Relaxed surfaces of LaBa26O27 (Fm-3m)

Miller indices refer to the conventional cell with roughly a = 16.6 Å. A slab's termination, or an adsorbate's site, needn't be the most stable one. Unless it was free, the lattice is the bulk crystal's, which may come from another functional.

A (100) slab (52 Ba, 2 La and 54 O atoms), relaxed in r2SCAN:
108
Lattice="11.7204 0 0 0 11.7204 0 0 0 29.6199" pbc="T T F"
Ba 0 0 7.89
Ba 3.913 0 7.873
Ba 7.808 0 7.873
Ba 0 3.913 7.873
Ba 3.909 3.909 7.88
Ba 7.811 3.909 7.88
Ba 0 7.808 7.873
Ba 3.909 7.811 7.88
Ba 7.811 7.811 7.88
O 1.96 1.96 8.11
O 5.86 1.965 8.094
O 9.76 1.96 8.11
O 1.965 5.86 8.094
O 9.755 5.86 8.094
O 1.96 9.76 8.11
O 5.86 9.755 8.094
O 9.76 9.76 8.11
O 5.86 5.86 8.273
O 3.887 0 10.538
O 7.834 0 10.538
O 0 3.887 10.538
O 0 7.834 10.538
O 0 0 10.602
Ba 1.951 1.951 10.648
Ba 5.86 1.951 10.645
Ba 9.769 1.951 10.648
O 4.074 4.074 10.562
O 7.646 4.074 10.562
Ba 1.951 5.86 10.645
La 5.86 5.86 10.616
Ba 9.769 5.86 10.645
O 4.074 7.646 10.562
O 7.646 7.646 10.562
Ba 1.951 9.769 10.648
Ba 5.86 9.769 10.645
Ba 9.769 9.769 10.648
O 5.86 5.86 13.208
Ba 0 0 13.421
Ba 3.91 0 13.432
Ba 7.81 0 13.432
Ba 0 3.91 13.432
Ba 3.908 3.908 13.42
Ba 7.812 3.908 13.42
Ba 0 7.81 13.432
Ba 3.908 7.812 13.42
Ba 7.812 7.812 13.42
O 1.937 1.937 13.491
O 9.783 1.937 13.491
O 5.86 1.961 13.5
O 1.961 5.86 13.5
O 9.76 5.86 13.5
O 1.937 9.783 13.491
O 5.86 9.76 13.5
O 9.783 9.783 13.491
O 3.9 0 16.12
O 7.821 0 16.12
O 0 3.9 16.12
O 3.923 3.923 16.129
O 7.797 3.923 16.129
O 0 7.821 16.12
O 3.923 7.797 16.129
O 7.797 7.797 16.129
Ba 1.952 1.952 16.2
Ba 5.86 1.95 16.187
Ba 9.768 1.952 16.2
Ba 1.95 5.86 16.187
Ba 5.86 5.86 16.199
Ba 9.77 5.86 16.187
Ba 1.952 9.768 16.2
Ba 5.86 9.77 16.187
Ba 9.768 9.768 16.2
O 0 0 16.412
La 0 0 19.004
Ba 3.909 0 18.975
Ba 7.811 0 18.975
Ba 0 3.909 18.975
Ba 3.909 3.909 18.972
Ba 7.811 3.909 18.972
O 5.86 5.86 19.018
Ba 0 7.811 18.975
Ba 3.909 7.811 18.972
Ba 7.811 7.811 18.972
O 1.786 1.786 19.058
O 9.935 1.786 19.058
O 5.86 1.973 19.082
O 1.973 5.86 19.082
O 9.747 5.86 19.082
O 5.86 9.747 19.082
O 1.786 9.935 19.058
O 9.935 9.935 19.058
O 0 0 21.347
O 3.895 0 21.525
O 7.825 0 21.525
O 0 3.895 21.525
O 3.9 3.9 21.51
O 7.82 3.9 21.51
O 0 7.825 21.525
O 3.9 7.82 21.51
O 7.82 7.82 21.51
Ba 5.86 1.948 21.747
Ba 1.951 1.951 21.74
Ba 9.77 1.951 21.74
Ba 1.948 5.86 21.747
Ba 5.86 5.86 21.73
Ba 9.773 5.86 21.747
Ba 1.951 9.77 21.74
Ba 5.86 9.773 21.747
Ba 9.77 9.77 21.74

A (100) slab with H added as an adsorbate (52 Ba, 1 H, 2 La and 54 O atoms), relaxed in r2SCAN with the first 54 atoms held:
109
Lattice="11.7204 0 0 0 11.7204 0 0 0 29.6199" pbc="T T F"
Ba 0 0 6.64
Ba 3.913 0 6.623
Ba 7.808 0 6.623
Ba 0 3.913 6.623
Ba 3.909 3.909 6.63
Ba 7.811 3.909 6.63
Ba 0 7.808 6.623
Ba 3.909 7.811 6.63
Ba 7.811 7.811 6.63
O 5.86 1.965 6.844
O 1.965 5.86 6.844
O 9.755 5.86 6.844
O 5.86 9.755 6.844
O 1.96 1.96 6.86
O 9.76 1.96 6.86
O 1.96 9.76 6.86
O 9.76 9.76 6.86
O 5.86 5.86 7.023
O 3.887 0 9.288
O 7.834 0 9.288
O 0 3.887 9.288
O 4.074 4.074 9.312
O 7.646 4.074 9.312
O 4.074 7.646 9.312
O 7.646 7.646 9.312
O 0 7.834 9.288
O 0 0 9.352
Ba 1.951 1.951 9.398
Ba 5.86 1.951 9.395
Ba 9.769 1.951 9.398
Ba 1.951 5.86 9.395
La 5.86 5.86 9.366
Ba 9.769 5.86 9.395
Ba 1.951 9.769 9.398
Ba 5.86 9.769 9.395
Ba 9.769 9.769 9.398
O 5.86 5.86 11.958
Ba 0 0 12.171
Ba 3.91 0 12.182
Ba 7.81 0 12.182
O 1.937 1.937 12.241
O 9.783 1.937 12.241
Ba 0 3.91 12.182
Ba 3.908 3.908 12.17
Ba 7.812 3.908 12.17
Ba 0 7.81 12.182
Ba 3.908 7.812 12.17
Ba 7.812 7.812 12.17
O 1.937 9.783 12.241
O 9.783 9.783 12.241
O 5.86 1.961 12.25
O 1.961 5.86 12.25
O 9.76 5.86 12.25
O 5.86 9.76 12.25
O 11.718 7.804 14.842
O 0 3.903 14.872
O 3.926 3.925 14.873
O 7.79 3.925 14.872
Ba 1.953 5.861 14.944
Ba 9.766 5.861 14.945
O 3.926 7.798 14.879
O 7.79 7.797 14.88
Ba 1.956 9.767 14.944
Ba 9.768 9.768 14.943
O 3.906 11.717 14.871
O 7.811 11.718 14.87
Ba 5.859 1.942 14.953
Ba 1.956 1.95 14.95
Ba 9.763 1.951 14.951
Ba 5.86 5.87 14.983
Ba 5.863 9.768 14.953
O 11.719 0.016 15.08
Ba 3.901 3.902 17.731
Ba 7.808 3.904 17.728
Ba 11.717 3.908 17.729
Ba 0.008 7.833 17.705
O 1.77 9.94 17.73
O 9.962 9.938 17.726
La 0.003 11.701 17.71
O 1.813 1.806 17.786
O 9.904 1.81 17.783
O 5.857 1.957 17.839
O 9.729 5.845 17.82
O 1.988 5.851 17.825
O 5.858 5.874 17.779
Ba 3.893 7.836 17.768
Ba 7.851 7.84 17.771
Ba 3.893 11.694 17.762
Ba 7.84 11.693 17.763
O 5.869 9.737 17.863
O 11.7 0.071 19.985
O 11.682 7.728 20.206
O 3.87 3.865 20.272
O 7.799 3.865 20.272
O 11.699 3.874 20.294
O 3.889 7.781 20.307
O 7.769 7.764 20.308
O 3.869 11.699 20.321
O 7.808 11.71 20.32
Ba 1.929 1.929 20.469
Ba 5.855 1.943 20.479
Ba 9.776 1.931 20.461
Ba 1.935 5.867 20.479
Ba 5.857 5.865 20.465
Ba 9.774 5.864 20.478
Ba 5.893 9.765 20.51
Ba 1.89 9.787 20.644
Ba 9.933 9.784 20.658
H 0.055 10.065 22.577

A (100) slab with H added as an adsorbate (52 Ba, 1 H, 2 La and 54 O atoms), relaxed in r2SCAN with the first 54 atoms held:
109
Lattice="11.7204 0 0 0 11.7204 0 0 0 29.6199" pbc="T T F"
Ba 0 0 6.64
Ba 3.913 0 6.623
Ba 7.808 0 6.623
Ba 0 3.913 6.623
Ba 3.909 3.909 6.63
Ba 7.811 3.909 6.63
Ba 0 7.808 6.623
Ba 3.909 7.811 6.63
Ba 7.811 7.811 6.63
O 5.86 1.965 6.844
O 1.965 5.86 6.844
O 9.755 5.86 6.844
O 5.86 9.755 6.844
O 1.96 1.96 6.86
O 9.76 1.96 6.86
O 1.96 9.76 6.86
O 9.76 9.76 6.86
O 5.86 5.86 7.023
O 3.887 0 9.288
O 7.834 0 9.288
O 0 3.887 9.288
O 4.074 4.074 9.312
O 7.646 4.074 9.312
O 4.074 7.646 9.312
O 7.646 7.646 9.312
O 0 7.834 9.288
O 0 0 9.352
Ba 1.951 1.951 9.398
Ba 5.86 1.951 9.395
Ba 9.769 1.951 9.398
Ba 1.951 5.86 9.395
La 5.86 5.86 9.366
Ba 9.769 5.86 9.395
Ba 1.951 9.769 9.398
Ba 5.86 9.769 9.395
Ba 9.769 9.769 9.398
O 5.86 5.86 11.958
Ba 0 0 12.171
Ba 3.91 0 12.182
Ba 7.81 0 12.182
O 1.937 1.937 12.241
O 9.783 1.937 12.241
Ba 0 3.91 12.182
Ba 3.908 3.908 12.17
Ba 7.812 3.908 12.17
Ba 0 7.81 12.182
Ba 3.908 7.812 12.17
Ba 7.812 7.812 12.17
O 1.937 9.783 12.241
O 9.783 9.783 12.241
O 5.86 1.961 12.25
O 1.961 5.86 12.25
O 9.76 5.86 12.25
O 5.86 9.76 12.25
O 3.914 0.002 14.862
O 7.809 0.006 14.874
Ba 1.961 1.961 14.943
Ba 9.767 1.955 14.942
O 0.002 3.914 14.862
O 3.922 3.922 14.882
O 7.797 3.926 14.88
O 0.006 7.809 14.874
O 3.926 7.797 14.88
O 7.791 7.791 14.869
Ba 1.955 9.767 14.942
Ba 9.756 9.756 14.948
Ba 5.864 1.953 14.954
Ba 1.953 5.864 14.954
Ba 5.856 5.856 14.992
Ba 9.771 5.857 14.954
Ba 5.857 9.771 14.954
O 11.711 11.711 15.053
La 0.005 0.005 17.664
Ba 3.89 0.026 17.742
O 1.781 1.781 17.731
Ba 0.026 3.89 17.742
Ba 7.793 7.793 17.728
O 9.875 9.875 17.74
O 9.948 1.796 17.755
Ba 3.914 3.914 17.766
Ba 7.865 3.86 17.762
O 5.849 5.849 17.772
O 9.751 5.855 17.849
Ba 11.718 7.835 17.755
Ba 3.86 7.865 17.762
O 5.855 9.751 17.849
O 1.796 9.948 17.755
Ba 7.835 11.718 17.755
O 5.88 1.985 17.856
O 1.985 5.88 17.856
O 11.607 11.607 19.901
O 3.911 0.001 20.283
O 7.864 0.029 20.32
O 0.001 3.911 20.283
O 3.924 3.924 20.315
O 7.816 3.934 20.3
O 3.934 7.816 20.3
O 7.826 7.826 20.273
O 0.029 7.864 20.32
Ba 5.935 1.951 20.501
Ba 9.768 5.801 20.485
Ba 1.951 5.935 20.501
Ba 5.858 5.858 20.471
Ba 9.732 9.732 20.463
Ba 5.801 9.768 20.485
Ba 9.969 1.822 20.603
Ba 1.995 1.995 20.601
Ba 1.822 9.969 20.603
H 0.73 0.73 22.557

A (100) slab with CH3 added as an adsorbate (52 Ba, 1 C, 3 H, 2 La and 54 O atoms), relaxed in r2SCAN with the first 54 atoms held:
112
Lattice="11.7204 0 0 0 11.7204 0 0 0 29.6199" pbc="T T F"
Ba 0 0 6.64
Ba 3.913 0 6.623
Ba 7.808 0 6.623
Ba 0 3.913 6.623
Ba 3.909 3.909 6.63
Ba 7.811 3.909 6.63
Ba 0 7.808 6.623
Ba 3.909 7.811 6.63
Ba 7.811 7.811 6.63
O 5.86 1.965 6.844
O 1.965 5.86 6.844
O 9.755 5.86 6.844
O 5.86 9.755 6.844
O 1.96 1.96 6.86
O 9.76 1.96 6.86
O 1.96 9.76 6.86
O 9.76 9.76 6.86
O 5.86 5.86 7.023
O 3.887 0 9.288
O 7.834 0 9.288
O 0 3.887 9.288
O 4.074 4.074 9.312
O 7.646 4.074 9.312
O 4.074 7.646 9.312
O 7.646 7.646 9.312
O 0 7.834 9.288
O 0 0 9.352
Ba 1.951 1.951 9.398
Ba 5.86 1.951 9.395
Ba 9.769 1.951 9.398
Ba 1.951 5.86 9.395
La 5.86 5.86 9.366
Ba 9.769 5.86 9.395
Ba 1.951 9.769 9.398
Ba 5.86 9.769 9.395
Ba 9.769 9.769 9.398
O 5.86 5.86 11.958
Ba 0 0 12.171
Ba 3.91 0 12.182
Ba 7.81 0 12.182
O 1.937 1.937 12.241
O 9.783 1.937 12.241
Ba 0 3.91 12.182
Ba 3.908 3.908 12.17
Ba 7.812 3.908 12.17
Ba 0 7.81 12.182
Ba 3.908 7.812 12.17
Ba 7.812 7.812 12.17
O 1.937 9.783 12.241
O 9.783 9.783 12.241
O 5.86 1.961 12.25
O 1.961 5.86 12.25
O 9.76 5.86 12.25
O 5.86 9.76 12.25
O 3.914 -0.001 14.842
O 7.818 0 14.873
Ba 1.953 1.956 14.945
Ba 5.859 1.955 14.945
O 0.005 3.906 14.87
O 3.921 3.925 14.881
O 7.795 3.929 14.872
O 0.005 7.813 14.87
O 3.922 7.794 14.881
O 7.795 7.79 14.872
Ba 1.953 9.766 14.945
Ba 5.859 9.766 14.946
Ba 9.769 1.957 14.952
Ba 1.952 5.861 14.955
Ba 5.85 5.861 14.985
Ba 9.778 5.86 14.955
Ba 9.768 9.763 14.953
O 11.705 0 15.082
La 0.015 0.001 17.711
Ba 3.892 0.002 17.703
Ba 7.813 0 17.73
O 1.778 1.76 17.741
Ba 7.821 3.905 17.729
Ba 7.82 7.814 17.728
O 1.779 9.962 17.739
O 9.909 1.818 17.78
O 5.872 1.99 17.819
Ba 0.027 3.889 17.763
Ba 3.886 3.887 17.769
O 5.844 5.86 17.776
O 9.765 5.86 17.834
Ba 0.027 7.834 17.764
Ba 3.885 7.839 17.77
O 5.873 9.73 17.818
O 9.907 9.901 17.779
O 1.984 5.862 17.859
O 11.626 11.715 19.985
O 4.002 11.714 20.206
O 0.005 3.893 20.318
O 3.939 3.911 20.308
O 7.845 3.896 20.272
O 0.004 7.82 20.319
O 3.942 7.8 20.309
O 7.845 7.815 20.272
O 7.843 11.717 20.295
Ba 5.858 1.941 20.478
Ba 9.792 1.936 20.471
Ba 1.956 5.867 20.512
Ba 5.861 5.86 20.468
Ba 9.779 5.859 20.483
Ba 5.857 9.778 20.478
Ba 9.79 9.782 20.469
Ba 1.938 1.841 20.635
Ba 1.936 9.9 20.639
C 1.325 0.017 22.932
H 0.621 0.868 23.061
H 0.662 10.863 23.103
H 1.957 0.053 23.835
